Relaxed point defects in CaY2S4 (Pnma)

Each is one defect in a periodic cell, named by the atoms that it adds and removes. Nearby atoms may have rearranged, and its site needn't be the most stable one. Unless it was free, the lattice is the bulk crystal's, which may come from another functional.

S in place of one Y atom (Ca12S49Y23, charge -5), relaxed in r2SCAN:
84
Lattice="0 -11.782 0 -11.9978 0 0 0 0 -14.0913" pbc="T T T"
S -10.403 -8.791 -13.613
S -10.4 -4.844 -13.551
S -10.436 -0.955 -13.577
S -7.065 -8.741 -13.107
S -7.028 -4.883 -13.129
S -7.055 -1.026 -13.144
Y -1.023 -8.81 -12.687
Y -1.044 -0.895 -12.676
Y -5.192 -6.867 -12.559
Y -1.002 -4.866 -12.632
Y -5.188 -2.905 -12.613
Y -5.332 -10.762 -12.499
Ca -8.97 -6.849 -11.735
Ca -8.883 -2.969 -11.731
S -3.554 -8.835 -11.568
S -3.552 -4.903 -11.623
S -3.592 -0.898 -11.625
Ca -9.495 -10.856 -11.439
S -0.329 -10.733 -11.098
S -0.358 -6.865 -11.059
S -0.684 -2.863 -10.94
S -6.695 -10.814 -10.252
S -6.395 -6.811 -10.188
S -6.278 -2.945 -10.154
S -9.466 -8.708 -9.734
S -9.512 -1.239 -9.709
S -9.549 -4.867 -9.645
Ca -3.292 -2.916 -9.459
Ca -2.509 -10.715 -9.254
Ca -2.873 -6.842 -9.325
Y -7.078 -8.817 -8.564
Y -11.09 -6.968 -8.584
Y -7.094 -4.866 -8.47
Y -11.545 -2.692 -8.545
Y -7.148 -0.985 -8.494
S -0.901 -5.122 -8.242
S -1.143 -8.612 -8.065
S -0.557 -0.313 -8.071
S -4.499 -0.789 -7.772
S -4.464 -4.991 -7.68
S -4.471 -8.803 -7.65
S -2.084 -2.76 -6.973
S -7.544 -10.768 -6.632
S -7.56 -6.851 -6.632
S -7.387 -2.92 -6.57
S -10.833 -6.811 -5.86
S -10.768 -2.902 -5.899
Y -4.931 -10.763 -5.802
Y -4.916 -6.849 -5.756
Y -4.514 -2.871 -5.818
S -10.751 -10.695 -5.591
Y -0.614 -8.845 -5.496
Y -0.847 -4.731 -5.547
Y -0.741 -0.94 -5.504
Ca -8.796 -8.828 -4.862
Ca -8.969 -4.854 -4.799
Ca -8.937 -0.904 -4.83
S -2.453 -10.735 -4.533
S -2.433 -6.819 -4.533
S -5.687 -8.811 -4.122
S -5.528 -4.824 -4.141
S -5.501 -0.965 -4.116
S -2.368 -2.915 -4.018
S -11.567 -4.875 -3.039
S -11.658 -0.953 -2.957
S -11.813 -8.737 -2.881
S -8.408 -10.768 -2.552
S -8.421 -6.837 -2.579
S -8.414 -2.904 -2.585
Ca -2.718 -8.768 -2.345
Ca -2.804 -0.902 -2.259
Ca -2.824 -4.903 -2.242
Y -6.692 -8.808 -1.658
Y -6.656 -4.877 -1.749
Y -6.651 -0.948 -1.721
Y -10.921 -10.754 -1.382
Y -10.937 -2.902 -1.364
Y -10.92 -6.805 -1.348
S -4.825 -6.854 -1.195
S -4.823 -2.925 -1.188
S -4.853 -10.751 -1.131
S -1.554 -10.748 -0.502
S -1.546 -6.792 -0.44
S -1.528 -2.92 -0.407

S in place of one Y atom (Ca12S49Y23, charge -2, atomic moments summing to 0.7 μB), loosely relaxed in r2SCAN:
84
Lattice="0 -11.782 0 -11.9978 0 0 0 0 -14.0913" pbc="T T T"
S -10.438 -8.837 -13.651
S -10.431 -4.939 -13.656
S -10.436 -1.006 -13.659
S -7.102 -8.766 -12.984
S -7.075 -4.901 -12.981
S -7.1 -1.032 -13.009
Y -1.044 -8.863 -12.712
Y -1.051 -4.903 -12.73
Y -1.037 -0.946 -12.702
Y -5.202 -6.876 -12.485
Y -5.225 -2.913 -12.483
Y -5.346 -10.799 -12.418
Ca -9.088 -3.002 -11.915
Ca -8.999 -6.849 -11.775
S -3.536 -4.892 -11.567
Ca -9.438 -10.755 -11.495
S -3.556 -8.871 -11.535
S -3.547 -0.926 -11.541
S -0.322 -10.789 -11.072
S -0.45 -6.857 -11.085
S -0.415 -2.943 -11.074
S -6.606 -10.781 -10.101
S -6.269 -6.83 -10.042
S -6.183 -2.936 -9.993
S -9.406 -1.231 -9.896
S -9.49 -8.617 -9.694
S -9.54 -4.867 -9.616
Ca -2.611 -10.737 -9.398
Ca -3.071 -6.856 -9.31
Ca -3.134 -2.932 -9.333
Y -11.252 -6.897 -8.693
Y -11.196 -2.787 -8.648
Y -7.13 -8.798 -8.446
Y -7.065 -4.882 -8.431
Y -7.154 -0.964 -8.436
S -1.083 -4.834 -8.194
S -1.195 -8.672 -8.127
S -1.218 -1.025 -8.084
S -10.455 -11.657 -7.638
S -4.495 -8.821 -7.529
S -4.418 -4.902 -7.482
S -4.477 -0.965 -7.528
S -7.563 -10.76 -6.494
S -7.587 -6.831 -6.515
S -7.595 -2.933 -6.522
S -10.92 -6.86 -5.976
S -10.946 -2.995 -5.917
S -10.91 -10.792 -5.779
Y -4.933 -10.781 -5.698
Y -4.977 -6.878 -5.664
Y -4.963 -2.917 -5.659
Y -0.842 -8.763 -5.532
Y -0.812 -4.921 -5.519
Y -0.808 -1.019 -5.453
Ca -9.023 -0.995 -4.819
Ca -8.915 -8.796 -4.728
Ca -9.049 -4.906 -4.749
S -2.435 -10.782 -4.496
S -2.468 -6.869 -4.456
S -2.456 -2.953 -4.467
S -5.573 -8.841 -3.964
S -5.553 -4.897 -3.974
S -5.521 -0.951 -3.962
S -11.503 -8.88 -3.155
S -11.604 -4.934 -3.084
S -11.622 -0.999 -3.051
S -8.426 -10.808 -2.578
S -8.441 -6.869 -2.567
S -8.444 -2.942 -2.584
Ca -3.007 -8.844 -2.295
Ca -2.973 -4.905 -2.299
Ca -2.959 -0.972 -2.292
Y -6.771 -8.844 -1.562
Y -6.766 -4.903 -1.599
Y -6.757 -0.978 -1.588
Y -10.929 -10.815 -1.399
Y -10.975 -6.907 -1.426
Y -10.968 -2.963 -1.414
S -4.907 -6.865 -1.097
S -4.897 -2.954 -1.097
S -4.916 -10.79 -1.033
S -1.563 -10.791 -0.562
S -1.578 -6.89 -0.546
S -1.579 -2.944 -0.519

S in place of one Y atom (Ca12S49Y23, charge -4, atomic moments summing to 0.7 μB), relaxed in r2SCAN:
84
Lattice="0 -11.782 0 -11.9978 0 0 0 0 -14.0913" pbc="T T T"
S -10.407 -8.795 -13.585
S -10.436 -0.963 -13.551
S -10.399 -4.861 -13.537
S -7.061 -8.73 -13.116
S -7.032 -4.87 -13.126
S -7.061 -1.022 -13.142
Y -1.021 -8.826 -12.665
Y -1.044 -0.906 -12.658
Y -5.195 -6.853 -12.565
Y -1.009 -4.874 -12.638
Y -5.191 -2.903 -12.622
Y -5.347 -10.759 -12.511
Ca -8.955 -6.846 -11.747
Ca -8.886 -2.947 -11.729
S -3.564 -8.834 -11.56
S -3.555 -4.897 -11.62
S -3.598 -0.89 -11.616
Ca -9.506 -10.845 -11.435
S -0.355 -10.751 -11.042
S -0.382 -6.863 -11.04
S -0.689 -2.883 -10.925
S -6.693 -10.799 -10.247
S -6.391 -6.785 -10.179
S -6.297 -2.931 -10.159
S -9.461 -8.693 -9.741
S -9.549 -1.217 -9.679
S -9.561 -4.866 -9.608
Ca -3.312 -2.908 -9.489
Ca -2.672 -10.679 -9.337
Ca -2.875 -6.863 -9.324
Y -7.078 -8.796 -8.559
Y -11.119 -7.013 -8.583
Y -11.438 -2.851 -8.583
Y -7.074 -4.85 -8.458
Y -7.16 -0.965 -8.497
S -0.93 -5.158 -8.197
S -1.136 -8.71 -8.083
S -0.767 -0.502 -8.093
S -4.517 -0.766 -7.777
S -4.468 -8.78 -7.651
S -4.421 -4.941 -7.663
S -1.987 -2.588 -7.062
S -7.542 -10.749 -6.629
S -7.548 -6.832 -6.624
S -7.375 -2.898 -6.567
S -10.832 -6.823 -5.864
S -10.747 -2.908 -5.904
Y -4.93 -10.738 -5.793
Y -4.542 -2.829 -5.835
S -10.779 -10.728 -5.696
Y -4.908 -6.82 -5.745
Y -0.631 -8.841 -5.497
Y -0.806 -4.734 -5.531
Y -0.675 -0.922 -5.425
Ca -8.827 -8.829 -4.856
Ca -8.94 -4.859 -4.8
Ca -8.906 -0.9 -4.833
S -2.439 -10.746 -4.527
S -2.419 -6.818 -4.534
S -5.665 -8.788 -4.126
S -5.519 -4.792 -4.144
S -2.365 -2.924 -4.08
S -5.508 -0.954 -4.125
S -11.562 -4.879 -3.032
S -11.768 -8.766 -2.9
S -11.626 -0.954 -2.933
S -8.408 -10.766 -2.567
S -8.417 -6.829 -2.587
S -8.407 -2.904 -2.59
Ca -2.705 -8.778 -2.332
Ca -2.823 -0.914 -2.255
Ca -2.819 -4.907 -2.25
Y -6.685 -8.799 -1.67
Y -6.65 -4.873 -1.746
Y -6.654 -0.946 -1.718
Y -10.902 -10.754 -1.347
Y -10.913 -6.822 -1.348
Y -10.917 -2.918 -1.344
S -4.816 -6.846 -1.198
S -4.814 -2.916 -1.195
S -4.851 -10.749 -1.135
S -1.542 -10.761 -0.488
S -1.535 -6.813 -0.439
S -1.522 -2.919 -0.415

Ca in place of one S atom (Ca13S47Y24, charge +2), relaxed in r2SCAN:
84
Lattice="0 -11.782 0 -11.9978 0 0 0 0 -14.0913" pbc="T T T"
S -10.385 -8.79 -13.574
S -10.371 -0.961 -13.559
S -10.436 -4.882 -13.536
Y -4.539 -10.69 -13.144
S -6.804 -9.053 -13.035
S -7.058 -4.889 -13.034
S -6.801 -0.794 -13.033
Y -0.987 -8.763 -12.579
Y -1.052 -4.886 -12.622
Y -5.176 -3 -12.575
Y -0.961 -0.979 -12.6
Y -5.198 -6.896 -12.527
Ca -9.297 -10.731 -11.818
Ca -9.045 -6.825 -11.768
Ca -9.015 -2.943 -11.782
S -3.565 -4.899 -11.458
S -3.487 -0.937 -11.494
S -3.504 -8.843 -11.443
S -0.271 -10.768 -10.973
S -0.364 -6.818 -10.936
S -0.434 -2.93 -10.937
Ca -5.9 -0.114 -10.53
S -6.497 -6.932 -10.214
S -6.515 -2.77 -10.143
S -9.541 -8.835 -9.652
S -9.542 -4.863 -9.637
S -9.567 -0.954 -9.625
Ca -2.726 -10.7 -9.263
Ca -2.934 -6.84 -9.311
Ca -2.964 -2.928 -9.302
Y -11.201 -2.936 -8.566
Y -11.113 -10.766 -8.502
Y -7.077 -8.87 -8.48
Y -11.112 -6.843 -8.539
Y -7.015 -4.935 -8.549
S -0.998 -8.796 -8.083
S -1.039 -4.905 -8.082
S -1.072 -0.938 -8.088
Y -7.4 -1.108 -8.035
S -4.624 -0.931 -7.73
S -4.441 -8.88 -7.647
S -4.429 -4.896 -7.616
S -7.623 -6.883 -6.717
S -7.729 -10.743 -6.575
S -7.669 -3.181 -6.53
S -10.932 -2.903 -5.854
S -10.938 -10.784 -5.796
S -10.908 -6.859 -5.823
Y -5.004 -6.884 -5.754
Y -5.033 -10.79 -5.723
Y -4.991 -2.966 -5.719
Y -0.791 -8.817 -5.392
Y -0.797 -4.889 -5.398
Y -0.811 -0.957 -5.412
Ca -8.828 -8.795 -4.786
Ca -8.958 -4.944 -4.713
Ca -9.05 -0.967 -4.578
S -2.546 -10.794 -4.541
S -2.533 -6.857 -4.509
S -2.534 -2.916 -4.492
S -5.885 -8.803 -4.177
S -5.958 -1.01 -4.229
S -5.688 -4.93 -4.085
S -11.873 -8.827 -2.871
S -11.76 -4.877 -2.942
S -11.789 -0.951 -2.905
S -8.551 -10.783 -2.503
S -8.517 -6.863 -2.53
S -8.513 -2.953 -2.503
Ca -2.817 -8.772 -2.31
Ca -2.902 -4.9 -2.264
Ca -2.774 -0.992 -2.28
Y -6.754 -4.916 -1.651
Y -6.761 -0.984 -1.678
S -4.861 -10.8 -1.617
Y -6.789 -8.818 -1.646
Y -10.993 -10.765 -1.326
Y -10.999 -6.83 -1.333
Y -10.986 -2.944 -1.312
S -4.888 -6.896 -1.158
S -4.889 -2.919 -1.18
S -1.606 -6.848 -0.365
S -1.601 -2.902 -0.364
S -1.778 -10.763 -0.266

Ca in place of one S atom (Ca13S47Y24, charge +4), loosely relaxed in r2SCAN:
84
Lattice="0 -11.782 0 -11.9978 0 0 0 0 -14.0913" pbc="T T T"
S -10.397 -8.78 -13.594
S -10.375 -0.96 -13.578
S -10.445 -4.883 -13.549
Y -4.505 -10.711 -13.22
S -6.762 -9.132 -12.977
S -7.048 -4.896 -13.009
S -6.731 -0.754 -12.999
Y -0.998 -8.75 -12.589
Y -1.06 -4.887 -12.637
Y -5.167 -3.016 -12.603
Y -0.957 -0.986 -12.613
Y -5.198 -6.927 -12.518
Ca -9.45 -10.722 -11.887
Ca -9.109 -6.793 -11.769
Ca -9.068 -2.971 -11.795
S -3.573 -4.905 -11.452
S -3.519 -0.89 -11.467
S -3.516 -8.891 -11.423
S -0.228 -10.769 -10.983
S -0.398 -2.924 -10.953
S -0.34 -6.817 -10.95
Ca -5.91 -0.219 -10.468
S -6.51 -6.933 -10.199
S -6.532 -2.778 -10.121
S -9.487 -8.835 -9.662
S -9.527 -4.848 -9.622
S -9.427 -0.903 -9.636
Ca -2.637 -10.7 -9.285
Ca -2.919 -6.838 -9.315
Ca -2.921 -2.961 -9.319
Y -11.123 -6.825 -8.552
Y -11.193 -2.93 -8.578
Y -11.054 -10.757 -8.485
Y -6.991 -4.935 -8.541
Y -7.14 -8.638 -8.322
S -0.978 -8.8 -8.098
S -1.032 -4.885 -8.105
S -1.047 -0.931 -8.109
Y -7.399 -1.294 -7.913
S -4.71 -0.842 -7.859
S -4.501 -8.861 -7.687
S -4.416 -4.875 -7.588
S -7.737 -10.737 -6.777
S -7.63 -6.786 -6.622
S -7.664 -3.285 -6.431
S -10.929 -2.893 -5.877
S -10.909 -10.778 -5.789
S -10.918 -6.868 -5.846
Y -5.063 -10.765 -5.74
Y -4.955 -6.871 -5.703
Y -4.965 -3.005 -5.642
Y -0.792 -8.823 -5.406
Y -0.813 -4.887 -5.421
Y -0.803 -0.938 -5.43
Ca -8.886 -8.812 -4.721
S -2.566 -10.794 -4.594
Ca -9.121 -4.94 -4.62
S -2.506 -6.865 -4.507
S -2.511 -2.893 -4.503
Ca -9.126 -0.986 -4.505
S -6.046 -0.995 -4.3
S -5.953 -8.803 -4.203
S -5.572 -4.935 -4.006
S -11.717 -4.872 -2.985
S -11.85 -8.825 -2.899
S -11.776 -0.955 -2.926
S -8.544 -10.793 -2.487
S -8.514 -6.872 -2.508
S -8.506 -2.956 -2.475
Ca -2.78 -8.778 -2.316
Ca -2.956 -4.906 -2.292
Ca -2.728 -0.987 -2.29
S -4.836 -10.805 -1.687
Y -6.743 -0.989 -1.691
Y -6.783 -8.832 -1.623
Y -6.768 -4.93 -1.62
Y -10.996 -10.761 -1.355
Y -11.013 -6.827 -1.348
Y -10.998 -2.948 -1.319
S -4.888 -2.918 -1.187
S -4.9 -6.919 -1.135
S -1.614 -6.844 -0.377
S -1.608 -2.904 -0.369
S -1.781 -10.765 -0.27

Ca in place of one S atom (Ca13S47Y24, charge +3, atomic moments summing to 0.4 μB), relaxed in r2SCAN:
84
Lattice="0 -11.782 0 -11.9978 0 0 0 0 -14.0913" pbc="T T T"
S -10.39 -8.787 -13.571
S -10.36 -0.962 -13.564
S -10.443 -4.884 -13.533
Y -4.498 -10.704 -13.212
S -6.762 -9.102 -13.021
S -7.052 -4.892 -13.028
S -6.73 -0.742 -13.022
Y -0.993 -8.762 -12.576
Y -1.058 -4.887 -12.623
Y -5.173 -3.008 -12.585
Y -0.942 -0.983 -12.602
Y -5.194 -6.913 -12.524
Ca -9.37 -10.73 -11.836
Ca -9.07 -6.811 -11.763
Ca -9.061 -2.963 -11.774
S -3.574 -4.901 -11.451
S -3.482 -0.907 -11.495
S -3.52 -8.885 -11.425
S -0.254 -10.768 -10.969
S -0.375 -6.821 -10.93
S -0.422 -2.929 -10.935
Ca -5.851 -0.162 -10.499
S -6.516 -6.941 -10.219
S -6.541 -2.759 -10.147
S -9.533 -8.837 -9.652
S -9.546 -4.861 -9.63
S -9.543 -0.941 -9.62
Ca -2.674 -10.702 -9.258
Ca -2.927 -6.841 -9.308
Ca -2.938 -2.945 -9.304
Y -7.015 -4.943 -8.556
Y -11.2 -2.935 -8.556
Y -11.097 -10.761 -8.484
Y -11.119 -6.838 -8.537
Y -7.099 -8.817 -8.441
S -0.994 -8.796 -8.081
S -1.041 -4.898 -8.083
S -1.067 -0.939 -8.087
Y -7.407 -1.152 -8.009
S -4.669 -0.892 -7.787
S -4.464 -8.887 -7.668
S -4.435 -4.888 -7.62
S -7.626 -6.859 -6.703
S -7.744 -10.744 -6.609
S -7.676 -3.193 -6.518
S -10.93 -2.902 -5.851
S -10.931 -10.779 -5.786
S -10.907 -6.858 -5.825
Y -5.04 -10.777 -5.719
Y -4.995 -6.878 -5.75
Y -4.986 -2.977 -5.704
Y -0.788 -8.814 -5.393
Y -0.8 -4.887 -5.399
Y -0.802 -0.95 -5.411
Ca -8.841 -8.797 -4.773
Ca -8.993 -4.941 -4.688
S -2.549 -10.792 -4.562
Ca -9.067 -0.967 -4.562
S -2.532 -6.857 -4.513
S -2.532 -2.907 -4.503
S -5.981 -1.008 -4.254
S -5.91 -8.794 -4.19
S -5.683 -4.929 -4.084
S -11.873 -8.825 -2.873
S -11.759 -4.878 -2.945
S -11.787 -0.95 -2.905
S -8.543 -10.783 -2.498
S -8.519 -6.865 -2.52
S -8.512 -2.95 -2.493
Ca -2.799 -8.769 -2.315
Ca -2.903 -4.9 -2.269
Ca -2.753 -0.993 -2.287
S -4.843 -10.798 -1.667
Y -6.755 -0.988 -1.692
Y -6.785 -8.815 -1.646
Y -6.757 -4.919 -1.646
Y -10.987 -10.761 -1.336
Y -11.006 -6.829 -1.332
Y -10.99 -2.948 -1.315
S -4.893 -6.898 -1.152
S -4.889 -2.918 -1.181
S -1.614 -6.851 -0.357
S -1.602 -2.899 -0.358
S -1.777 -10.767 -0.265

Y in place of one S atom (Ca12S47Y25, charge +1), loosely relaxed in r2SCAN:
84
Lattice="0 -11.782 0 -11.9978 0 0 0 0 -14.0913" pbc="T T T"
S -10.4 -8.81 -13.52
S -10.446 -4.896 -13.498
S -10.375 -0.979 -13.522
Y -4.308 -10.787 -13.397
S -6.722 -0.822 -13.134
S -7.041 -4.921 -13.046
S -6.664 -9.264 -12.943
Y -1.064 -4.911 -12.575
Y -5.141 -3.01 -12.6
Y -1.026 -8.793 -12.514
Y -5.179 -6.974 -12.524
Y -0.974 -1.015 -12.549
Ca -8.999 -2.945 -11.776
Ca -9.5 -10.755 -11.7
Ca -9.053 -6.828 -11.734
S -3.514 -0.928 -11.466
S -3.576 -9.007 -11.36
S -3.574 -4.946 -11.437
Y -5.869 -11.329 -10.931
S -0.31 -10.794 -10.908
S -0.39 -6.846 -10.882
S -0.44 -2.955 -10.881
S -6.489 -2.634 -10.252
S -6.55 -6.927 -10.25
S -9.551 -4.863 -9.657
S -9.604 -8.836 -9.593
S -9.623 -0.95 -9.612
Ca -2.909 -6.863 -9.277
Ca -2.932 -2.93 -9.299
Ca -2.715 -10.749 -9.141
Y -7.002 -4.843 -8.634
Y -7.135 -8.822 -8.454
Y -11.1 -6.833 -8.485
Y -11.152 -2.944 -8.505
Y -11.114 -10.777 -8.423
Y -7.277 -0.958 -8.269
S -1.011 -8.799 -8.03
S -1.044 -4.906 -8.04
S -1.05 -0.975 -8.034
S -4.441 -4.873 -7.655
S -4.562 -0.855 -7.728
S -4.487 -8.846 -7.632
S -7.649 -6.776 -6.775
S -7.679 -3.036 -6.681
S -7.739 -10.722 -6.601
S -10.895 -6.851 -5.765
Y -5.043 -6.842 -5.772
S -10.912 -2.936 -5.783
Y -5.021 -2.931 -5.791
S -10.928 -10.789 -5.727
Y -5.059 -10.747 -5.697
Y -0.782 -8.811 -5.359
Y -0.793 -4.893 -5.357
Y -0.792 -0.971 -5.369
Ca -8.814 -4.913 -4.791
Ca -8.843 -8.786 -4.737
Ca -8.912 -0.987 -4.715
S -2.54 -10.785 -4.568
S -2.565 -6.858 -4.507
S -2.565 -2.927 -4.514
S -5.994 -1.022 -4.284
S -5.967 -8.738 -4.19
S -5.81 -4.882 -4.158
S -11.876 -8.833 -2.833
S -11.889 -4.901 -2.847
S -11.857 -0.973 -2.841
S -8.546 -10.813 -2.512
S -8.535 -6.892 -2.485
S -8.537 -2.967 -2.519
Ca -2.784 -8.773 -2.307
Ca -2.745 -1.044 -2.291
Ca -2.879 -4.921 -2.216
S -4.828 -10.824 -1.815
Y -6.738 -1.021 -1.731
Y -6.768 -8.88 -1.601
Y -6.777 -4.947 -1.647
Y -10.963 -10.788 -1.306
Y -11.005 -6.843 -1.285
Y -10.993 -2.964 -1.289
S -4.894 -6.914 -1.166
S -4.868 -2.975 -1.231
S -1.708 -10.785 -0.279
S -1.632 -6.891 -0.295
S -1.622 -2.921 -0.301

Y in place of one S atom (Ca12S47Y25, charge +3, atomic moments summing to 1.3 μB), loosely relaxed in r2SCAN:
84
Lattice="0 -11.782 0 -11.9978 0 0 0 0 -14.0913" pbc="T T T"
S -10.396 -8.776 -13.575
S -10.375 -0.955 -13.56
S -10.44 -4.875 -13.536
Y -4.447 -10.752 -13.194
S -6.744 -9.189 -12.96
S -7.05 -4.928 -13.032
S -6.772 -0.834 -13.048
Y -1 -8.759 -12.561
Y -1.047 -4.887 -12.604
Y -5.157 -3.056 -12.599
Y -0.949 -0.982 -12.586
Y -5.2 -6.955 -12.506
Ca -9.444 -10.707 -11.827
Ca -9.047 -2.95 -11.805
Ca -9.124 -6.795 -11.748
S -3.491 -0.948 -11.466
S -3.52 -8.907 -11.383
S -3.562 -4.934 -11.441
S -0.266 -10.766 -10.951
S -0.335 -6.821 -10.923
S -0.403 -2.928 -10.922
Y -5.918 -0.104 -10.606
S -6.545 -6.922 -10.233
S -6.515 -2.743 -10.192
S -9.515 -0.907 -9.652
S -9.537 -8.829 -9.641
S -9.534 -4.84 -9.633
Ca -2.897 -6.839 -9.297
Ca -2.911 -2.943 -9.314
Ca -2.677 -10.7 -9.215
Y -7.004 -4.915 -8.574
Y -11.09 -10.751 -8.465
Y -7.088 -8.803 -8.466
Y -11.093 -6.821 -8.508
Y -11.168 -2.923 -8.543
S -0.979 -8.779 -8.067
S -1.022 -4.886 -8.075
Y -7.37 -1.108 -8.053
S -1.046 -0.94 -8.079
S -4.66 -0.799 -7.885
S -4.46 -8.851 -7.659
S -4.429 -4.869 -7.629
S -7.632 -6.844 -6.725
S -7.745 -10.718 -6.625
S -7.678 -3.165 -6.567
S -10.93 -10.774 -5.77
Y -5.006 -6.873 -5.757
S -10.9 -6.847 -5.793
S -10.922 -2.906 -5.831
Y -5.044 -10.754 -5.725
Y -5.002 -2.991 -5.71
Y -0.79 -8.804 -5.375
Y -0.794 -4.88 -5.386
Y -0.796 -0.95 -5.401
Ca -8.832 -8.796 -4.769
Ca -8.876 -4.956 -4.727
S -2.556 -10.79 -4.574
Ca -9.027 -0.979 -4.603
S -2.55 -6.845 -4.51
S -2.55 -2.903 -4.512
S -5.993 -1.005 -4.293
S -5.905 -8.784 -4.173
S -5.787 -4.925 -4.127
S -11.899 -8.822 -2.854
S -11.847 -4.87 -2.898
S -11.817 -0.949 -2.889
S -8.547 -10.804 -2.5
S -8.525 -6.889 -2.504
S -8.521 -2.963 -2.5
Ca -2.835 -8.774 -2.319
Ca -2.749 -0.995 -2.284
Ca -2.826 -4.901 -2.22
S -4.851 -10.829 -1.668
Y -6.743 -1.01 -1.713
Y -6.791 -8.859 -1.611
Y -6.764 -4.943 -1.641
Y -10.99 -10.761 -1.337
Y -11.016 -6.823 -1.332
Y -10.996 -2.94 -1.314
S -4.885 -2.951 -1.204
S -4.91 -6.927 -1.142
S -1.769 -10.767 -0.252
S -1.624 -6.854 -0.33
S -1.614 -2.897 -0.328

Y in place of one S atom (Ca12S47Y25, charge +5), relaxed in r2SCAN:
84
Lattice="0 -11.782 0 -11.9978 0 0 0 0 -14.0913" pbc="T T T"
S -10.384 -8.761 -13.605
S -10.418 -4.881 -13.563
S -10.372 -0.958 -13.571
Y -4.463 -10.691 -13.225
S -6.717 -0.823 -13.061
S -7.007 -4.889 -13.008
S -6.751 -9.193 -12.928
Y -5.054 -3.085 -12.713
Y -0.974 -8.745 -12.576
Y -1.021 -4.89 -12.62
Y -0.936 -0.97 -12.598
Y -5.178 -6.947 -12.488
Ca -9.445 -10.686 -11.891
Ca -9.106 -6.796 -11.765
Ca -9.078 -2.984 -11.829
S -3.574 -0.889 -11.47
S -3.487 -8.88 -11.416
S -3.529 -4.915 -11.439
S -0.217 -10.774 -10.966
S -0.335 -2.902 -10.951
S -0.301 -6.815 -10.943
Y -6.056 -0.481 -10.562
S -6.508 -6.912 -10.211
S -6.462 -2.896 -10.152
S -9.47 -8.818 -9.673
S -9.505 -4.824 -9.631
S -9.175 -0.799 -9.642
Ca -2.675 -10.674 -9.277
Ca -2.882 -6.835 -9.303
Ca -2.875 -2.971 -9.325
Y -11.155 -2.934 -8.561
Y -11.031 -10.728 -8.486
Y -11.083 -6.819 -8.537
Y -7.003 -4.968 -8.504
Y -7.107 -8.642 -8.357
S -0.956 -8.786 -8.105
S -1.003 -4.865 -8.11
S -1.037 -0.932 -8.132
S -4.804 -0.632 -8.053
S -4.466 -8.805 -7.666
Y -7.38 -1.196 -7.651
S -4.411 -4.833 -7.575
S -7.793 -10.616 -6.701
S -7.631 -6.824 -6.628
S -7.686 -3.361 -6.439
S -10.937 -2.879 -5.866
S -10.942 -10.787 -5.789
S -10.926 -6.854 -5.828
Y -5.048 -10.689 -5.729
Y -4.954 -6.881 -5.721
Y -4.999 -3.102 -5.561
Y -0.799 -8.817 -5.413
Y -0.828 -4.879 -5.419
Y -0.83 -0.936 -5.447
Ca -8.89 -8.789 -4.722
S -2.581 -10.798 -4.595
Ca -9.138 -4.947 -4.601
S -2.512 -6.86 -4.505
S -2.534 -2.882 -4.496
S -6.191 -0.983 -4.501
Ca -9.258 -0.969 -4.441
S -5.925 -8.777 -4.164
S -5.605 -5.004 -3.975
S -11.758 -4.857 -2.972
S -11.879 -8.833 -2.896
S -11.811 -0.948 -2.911
S -8.554 -10.8 -2.478
S -8.533 -6.886 -2.5
S -8.529 -2.967 -2.48
Ca -2.806 -8.769 -2.32
Ca -2.944 -4.93 -2.28
Ca -2.693 -0.992 -2.26
Y -6.739 -1.007 -1.81
S -4.859 -10.84 -1.694
Y -6.813 -8.849 -1.605
Y -6.812 -4.957 -1.607
Y -11.037 -6.826 -1.356
Y -11.004 -10.748 -1.338
Y -11.015 -2.945 -1.31
S -4.899 -2.928 -1.284
S -4.927 -6.95 -1.102
S -1.624 -6.841 -0.351
S -1.78 -10.76 -0.254
S -1.644 -2.898 -0.319
